Relaxed structures from a DFT study of Zn on Ta's site in Ta2O5 (C2/c)

They can include metastable forms and reference structures, such as a clean host or a free molecule. Learned potentials proposed many of the starting structures, and made any amorphous part.

A periodic cell (O50Ta19Zn, charge -3), relaxed in DD-RSH-CAM:
70
Lattice="6.4114 -7.3006 0.0282 -7.7548 -2.4335 5.341 -5.068 -7.3006 -5.3974" pbc="T T T"
Ta -0.689 -13.452 -4.143
O -5.497 -6.863 -4.046
Ta -3.632 -11 -3.922
Zn -3.644 -6.128 -3.937
O -1.79 -14.95 -3.356
O -1.784 -10.062 -3.394
O 2.124 -11.87 -2.768
O -4.277 -9.47 -2.81
O -0.78 -12.428 -2.587
O -7.19 -9.981 -2.616
O -0.794 -7.559 -2.59
O -3.262 -11.801 -2.068
O 3.14 -9.381 -2.007
O -3.26 -6.989 -1.921
Ta -1.465 -10.997 -1.48
Ta -7.85 -8.501 -1.475
Ta -1.508 -6.073 -1.488
O -6.1 -12.685 -1.386
O 0.311 -10.279 -1.356
O -6.073 -7.85 -1.352
Ta 2.097 -10.95 -1.289
Ta -4.273 -8.487 -1.284
O 0.321 -5.447 -1.333
Ta -4.368 -13.508 -1.181
Ta 2.09 -6.061 -1.22
O -2.415 -14.261 -0.675
O -8.835 -11.864 -0.741
O -2.459 -9.396 -0.682
O 3.95 -6.964 -0.662
O -2.46 -4.525 -0.676
O -4.954 -14.886 -0.257
O -4.928 -9.97 -0.108
O 1.486 -7.579 -0.112
O -4.942 -5.105 -0.109
O 1.464 -2.697 -0.086
O -7.881 -14.357 0.065
O -1.464 -11.895 0.098
O -7.841 -9.476 0.06
O -1.46 -7.03 0.101
O -1.478 -2.178 0.077
O -10.267 -10.165 0.557
O 2.393 -5.188 0.643
O -3.956 -12.499 0.658
O -3.959 -7.62 0.682
O -3.942 -2.747 0.705
Ta -8.581 -10.945 1.196
Ta -2.115 -8.512 1.204
Ta -8.545 -6.102 1.222
Ta -2.15 -3.644 1.232
O -6.742 -11.601 1.281
O -0.337 -9.173 1.347
O -6.742 -6.725 1.32
O -0.358 -4.294 1.33
Ta -4.988 -10.952 1.418
Ta -4.974 -6.065 1.437
Ta 1.447 -8.502 1.471
O -3.122 -10.044 2.002
O -9.415 -7.574 2.038
O -3.115 -5.196 1.994
O 0.816 -7.018 2.541
O -5.616 -9.483 2.568
O -5.58 -4.624 2.598
O -8.533 -5.073 2.742
O -2.139 -7.55 2.764
O -4.63 -6.983 3.339
O -4.618 -2.101 3.346
Ta -2.797 -10.928 3.909
Ta -2.777 -6.081 3.926
O -1.01 -10.28 4.018
Ta -5.651 -3.621 4.176

A periodic cell (O50Ta19Zn, charge -2, net moment 1 μB), relaxed in DD-RSH-CAM:
70
Lattice="6.4114 -7.3006 0.0282 -7.7548 -2.4335 5.341 -5.068 -7.3006 -5.3974" pbc="T T T"
Ta -0.699 -13.454 -4.133
Ta -3.62 -10.949 -3.98
O -5.5 -6.85 -4.039
Zn -3.639 -6.18 -3.854
O -1.795 -10.065 -3.389
O -1.8 -14.945 -3.348
O 2.119 -11.866 -2.783
O -4.271 -9.473 -2.808
O -0.809 -12.411 -2.583
O -7.203 -9.989 -2.601
O -0.797 -7.566 -2.586
O -3.291 -11.802 -2.05
O 3.147 -9.382 -2.004
O -3.262 -6.994 -1.908
Ta -1.404 -10.953 -1.469
Ta -7.841 -8.518 -1.486
Ta -1.491 -6.084 -1.481
O -6.082 -7.845 -1.352
Ta -4.249 -13.333 -1.311
O -6.055 -12.791 -1.324
Ta 2.133 -10.965 -1.294
O 0.34 -10.259 -1.333
Ta -4.275 -8.492 -1.274
O 0.326 -5.44 -1.327
Ta 2.093 -6.063 -1.217
O -2.531 -14.299 -0.674
O -8.834 -11.866 -0.742
O -2.456 -9.401 -0.682
O -2.455 -4.522 -0.669
O 3.948 -6.961 -0.65
O -4.896 -14.933 -0.241
O -4.934 -9.979 -0.113
O 1.484 -7.572 -0.108
O -4.936 -5.107 -0.115
O 1.444 -2.693 -0.13
O -7.877 -14.361 0.075
O -1.479 -11.921 0.064
O -7.85 -9.469 0.063
O -1.461 -7.03 0.11
O -1.478 -2.176 0.084
O -10.277 -10.166 0.547
O -3.959 -12.494 0.656
O -3.962 -7.625 0.687
O 2.391 -5.173 0.654
O -3.941 -2.746 0.708
Ta -8.58 -10.938 1.189
Ta -2.124 -8.51 1.217
Ta -8.571 -6.099 1.238
Ta -2.138 -3.658 1.232
O -6.749 -11.597 1.283
O -0.335 -9.169 1.348
O -6.754 -6.716 1.303
Ta -4.992 -10.953 1.422
Ta -4.984 -6.064 1.429
O -0.347 -4.287 1.354
Ta 1.451 -8.529 1.45
O -3.125 -10.045 2.004
O -9.425 -7.58 2.047
O -3.1 -5.198 1.997
O 0.814 -6.995 2.539
O -5.616 -9.48 2.573
O -5.575 -4.618 2.587
O -8.532 -5.073 2.747
O -2.136 -7.559 2.778
O -4.619 -6.975 3.349
O -4.634 -2.087 3.334
Ta -2.801 -10.922 3.917
Ta -2.803 -6.104 3.934
O -1.012 -10.27 4.012
Ta -5.651 -3.592 4.147

A periodic cell (O50Ta19Zn, charge +3), relaxed in HSE06:
70
Lattice="6.4114 -7.3006 0.0282 -7.7548 -2.4335 5.341 -5.068 -7.3006 -5.3974" pbc="T T T"
Ta -0.76 -13.403 -4.232
O 0.829 -14.171 -4.104
Ta -3.554 -10.892 -4.086
Zn -3.958 -7.614 -3.754
O -1.768 -10.009 -3.445
O -1.853 -14.877 -3.344
O 2.155 -12.042 -2.998
O -4.25 -9.376 -2.88
O -0.886 -7.442 -2.696
O -0.801 -12.379 -2.6
O -7.157 -9.955 -2.587
O -3.26 -11.686 -2.101
O 3.106 -9.534 -2.076
O -3.31 -6.987 -1.885
Ta -1.279 -10.8 -1.671
Ta -7.8 -8.433 -1.572
O 0.485 -10.22 -1.46
O -6.043 -7.799 -1.376
O 0.242 -5.426 -1.411
Ta -4.18 -13.077 -1.337
O -6.039 -12.757 -1.298
Ta -1.556 -6.204 -1.32
Ta 2.01 -6.035 -1.264
Ta -4.296 -8.598 -1.132
Ta 2.203 -10.839 -0.883
O -8.837 -11.819 -0.828
O -2.578 -14.211 -0.658
O -2.411 -9.391 -0.713
O 3.911 -7.01 -0.694
O -2.458 -4.545 -0.631
O -4.961 -10.099 -0.167
O -4.941 -5.169 -0.214
O 1.423 -2.672 -0.235
O 1.422 -7.527 -0.111
O -7.804 -9.364 0.041
O -7.876 -14.316 0.072
O -1.339 -11.707 0.057
O -1.484 -2.244 0.087
O -1.395 -7.079 0.218
O -10.272 -10.134 0.419
O -3.963 -12.514 0.587
O 2.398 -5.158 0.599
O -3.942 -7.705 0.686
O -3.987 -2.722 0.723
Ta -8.515 -10.809 1.047
Ta -8.362 -5.816 0.984
O -6.744 -6.78 1.212
O -6.787 -11.688 1.261
Ta -2.119 -8.642 1.289
Ta -1.986 -3.705 1.305
O -0.323 -9.256 1.373
Ta -4.96 -6.127 1.41
O -0.252 -4.36 1.419
O -4.656 -14.62 1.545
Ta -5.076 -10.98 1.488
Ta 1.354 -8.362 1.526
O -3.154 -10.135 2.009
O -9.887 -7.405 2.02
O -3.077 -5.215 1.956
O -5.606 -4.609 2.423
O -5.684 -9.501 2.52
O 0.696 -6.997 2.663
O -8.582 -5.174 2.699
O -2.139 -7.61 2.803
O -4.659 -6.97 3.296
O -4.615 -2.051 3.3
Ta -2.778 -10.951 3.919
Ta -2.77 -6.093 3.894
O -1.018 -10.287 3.977
Ta -5.6 -3.596 3.977

A periodic cell (O50Ta19Zn, charge +3), relaxed in DD-RSH-CAM:
70
Lattice="6.4114 -7.3006 0.0282 -7.7548 -2.4335 5.341 -5.068 -7.3006 -5.3974" pbc="T T T"
Ta -0.796 -13.374 -4.207
O 0.753 -14.193 -4.117
Ta -3.553 -10.887 -4.077
Zn -4.031 -7.613 -3.838
O -1.781 -10.028 -3.422
O -1.87 -14.873 -3.332
O 2.311 -11.972 -3.012
O -4.223 -9.331 -2.878
O -1.001 -7.476 -2.657
O -0.82 -12.374 -2.599
O -7.186 -9.933 -2.606
O -3.292 -11.702 -2.101
O 3.129 -9.485 -2.052
O -3.316 -7.001 -1.934
Ta -1.303 -10.838 -1.617
Ta -7.839 -8.437 -1.549
O 0.467 -10.27 -1.429
Ta -1.415 -6.089 -1.366
O 0.32 -5.398 -1.394
Ta -4.161 -13.108 -1.311
O -6.023 -12.803 -1.272
O -6.06 -7.852 -1.349
Ta 2.115 -6.058 -1.277
Ta -4.38 -8.742 -1.075
Ta 2.21 -10.855 -0.938
O -8.828 -11.83 -0.807
O -2.596 -14.237 -0.657
O -2.457 -9.394 -0.714
O 3.89 -6.971 -0.707
O -2.446 -4.532 -0.644
O -5.009 -10.209 -0.178
O -4.895 -5.191 -0.243
O 1.427 -2.669 -0.222
O 1.434 -7.505 -0.101
O -7.912 -14.332 0.035
O -1.454 -11.787 0.018
O -7.845 -9.397 0.047
O -1.438 -7.053 0.139
O -1.496 -2.208 0.062
O -10.276 -10.179 0.419
O -3.98 -12.531 0.621
O -3.98 -7.713 0.622
O 2.387 -5.142 0.598
O -3.993 -2.728 0.666
Ta -8.546 -10.836 1.069
Ta -8.434 -5.866 1.089
Ta -2.124 -8.59 1.243
O -6.748 -6.725 1.23
O -6.797 -11.657 1.32
O -0.34 -9.206 1.343
Ta -2.012 -3.667 1.286
Ta -4.963 -6.106 1.395
O -0.272 -4.29 1.414
Ta -5.068 -11.034 1.547
Ta 1.357 -8.354 1.516
O -10.941 -7.516 1.551
O -3.164 -10.075 2.011
O -3.072 -5.187 1.959
O -9.682 -7.377 2.079
O -5.579 -4.606 2.421
O -5.685 -9.502 2.511
O 0.709 -6.998 2.664
O -8.503 -5.032 2.707
O -2.151 -7.568 2.754
O -4.642 -6.977 3.258
O -4.615 -2.067 3.286
Ta -2.729 -10.901 3.919
Ta -2.747 -6.084 3.884
O -0.976 -10.248 4.021
Ta -5.584 -3.613 3.985
